Relaxed structures: Fm-3m BaF2(110) on Pnnm InS(010)

2 cells of BaF2(110) on 3 of InS(010), with [1-10] along [100]; the film is strained by +3.1% and −3.6% in the plane and +0.5% along its normal. The learned potential PET-MAD placed the film on the substrate, for up to three pairs of terminations. DFT then relaxed up to 6 Å on each side of the interface, with the rest of the substrate held and the rest of the film rigid, and the same atoms of each slab alone.

The interface (18 Ba, 36 F, 30 In and 30 S atoms), relaxed in r2SCAN+rVV10:
114
Lattice="0 4.4877 0 -11.8632 0 0 0 0 60.48" pbc="T T F"
S -9.901 1.84 7.275
S -5.947 1.84 7.275
S -1.993 1.84 7.275
In -7.928 0.785 8.259
In -3.974 0.785 8.259
In -0.019 0.785 8.259
In -7.908 3.924 10.686
In -3.953 3.924 10.686
In 0.001 3.924 10.686
S -9.886 2.329 11.022
S -5.932 2.329 11.022
S -1.977 2.329 11.022
S -7.909 0.085 13.118
S -3.954 0.085 13.118
S 0 0.085 13.118
In -9.886 1.684 13.479
In -5.932 1.684 13.479
In -1.977 1.684 13.479
In -9.886 2.804 16.029
In -5.932 2.804 16.029
In -1.977 2.804 16.029
S -7.909 4.403 16.39
S -3.954 4.403 16.39
S 0 4.403 16.39
S -9.886 2.159 18.468
S -5.932 2.159 18.468
S -1.977 2.159 18.468
In -7.909 0.56 18.829
In -3.954 0.56 18.829
In 0 0.56 18.829
In -7.909 3.928 21.379
In -3.954 3.928 21.379
In 0 3.928 21.379
S -9.886 2.328 21.74
S -5.932 2.328 21.74
S -1.977 2.328 21.74
S -7.909 0.085 23.818
S -3.954 0.085 23.818
S 0 0.085 23.818
In -9.886 1.684 24.179
In -5.932 1.684 24.179
In -1.977 1.684 24.179
In -9.886 2.804 26.729
In -5.932 2.804 26.729
In -1.977 2.804 26.729
S -7.909 4.403 27.09
S -3.954 4.403 27.09
S 0 4.403 27.09
S -5.954 2.148 29.18
S -9.868 2.154 29.165
S -1.989 2.169 29.178
In -11.853 0.605 29.491
In -3.972 0.581 29.5
In -7.915 0.497 29.594
In -4.08 3.6 31.825
In -0.042 3.647 31.827
In -7.899 3.827 32.176
S -9.98 2.39 32.627
S -2.037 2.523 32.726
S -5.918 2.412 32.868
F -8.012 0.129 34.111
Ba -8.899 2.267 35.62
Ba -2.935 2.287 35.805
F -4.392 0.05 35.866
F -1.533 0.052 35.885
F -9.885 0.03 36.172
F -7.325 2.287 37.703
Ba -11.808 0.04 37.889
Ba -5.822 0.044 37.929
F -10.328 2.279 37.903
F -1.431 2.287 37.942
F -4.434 2.289 37.988
F -10.28 0.042 40.12
F -7.359 0.043 40.068
F -4.382 0.044 40.082
F -1.438 0.043 40.129
Ba -8.846 2.287 40.056
Ba -2.876 2.287 40.116
Ba -11.79 0.043 42.283
Ba -5.859 0.043 42.283
F -10.324 2.288 42.284
F -7.326 2.286 42.283
F -4.392 2.288 42.284
F -1.394 2.286 42.283
F -10.292 0.042 44.471
F -7.358 0.044 44.472
F -4.36 0.042 44.471
F -1.426 0.044 44.472
Ba -8.824 2.287 44.471
Ba -2.893 2.287 44.471
Ba -11.79 0.043 46.659
Ba -5.859 0.043 46.659
F -10.324 2.288 46.66
F -7.326 2.286 46.659
F -4.392 2.288 46.66
F -1.394 2.286 46.659
Ba -8.824 2.287 48.836
Ba -2.892 2.287 48.836
F -10.295 0.041 48.865
F -7.35 0.041 48.867
F -4.363 0.041 48.865
F -1.418 0.041 48.867
F -10.308 2.283 51.05
F -7.34 2.283 51.049
F -4.377 2.283 51.05
F -1.408 2.283 51.049
Ba -11.79 0.039 51.109
Ba -5.858 0.039 51.109
Ba -8.824 2.278 53.113
Ba -2.893 2.278 53.113
F -10.197 0.034 53.177
F -7.449 0.035 53.178
F -4.266 0.034 53.177
F -1.517 0.035 53.178

The strained slab of Fm-3m BaF2(110) alone (18 Ba and 36 F atoms), relaxed in r2SCAN+rVV10:
54
Lattice="0 4.4877 0 -11.8632 0 0 0 0 30.72" pbc="T T F"
F -10.214 0.049 6.664
F -7.441 0.049 6.663
F -4.283 0.049 6.664
F -1.509 0.049 6.663
Ba -8.828 2.293 6.715
Ba -2.896 2.293 6.715
Ba -11.794 0.05 8.733
Ba -5.862 0.05 8.733
F -10.313 2.294 8.787
F -7.343 2.294 8.787
F -4.381 2.294 8.787
F -1.412 2.294 8.787
F -10.299 0.052 10.974
F -7.358 0.052 10.974
F -4.367 0.052 10.974
F -1.426 0.052 10.974
Ba -8.829 2.296 10.996
Ba -2.897 2.296 10.996
Ba -11.794 0.054 13.172
Ba -5.863 0.054 13.172
F -10.328 2.298 13.172
F -7.33 2.296 13.172
F -4.396 2.298 13.172
F -1.399 2.296 13.172
F -10.296 0.052 15.36
F -7.362 0.054 15.36
F -4.364 0.052 15.36
F -1.431 0.054 15.36
Ba -8.829 2.297 15.36
Ba -2.897 2.297 15.36
Ba -11.794 0.054 17.548
Ba -5.863 0.054 17.548
F -10.328 2.298 17.548
F -7.33 2.296 17.548
F -4.396 2.298 17.548
F -1.399 2.296 17.548
Ba -8.828 2.297 19.725
Ba -2.897 2.297 19.725
F -10.299 0.051 19.754
F -7.354 0.052 19.755
F -4.368 0.051 19.754
F -1.422 0.052 19.755
F -10.312 2.294 21.939
F -7.344 2.293 21.938
F -4.381 2.294 21.939
F -1.413 2.293 21.938
Ba -11.794 0.049 21.998
Ba -5.862 0.049 21.998
Ba -8.829 2.289 24.001
Ba -2.897 2.289 24.001
F -10.201 0.044 24.066
F -7.453 0.045 24.067
F -4.27 0.044 24.066
F -1.522 0.045 24.067
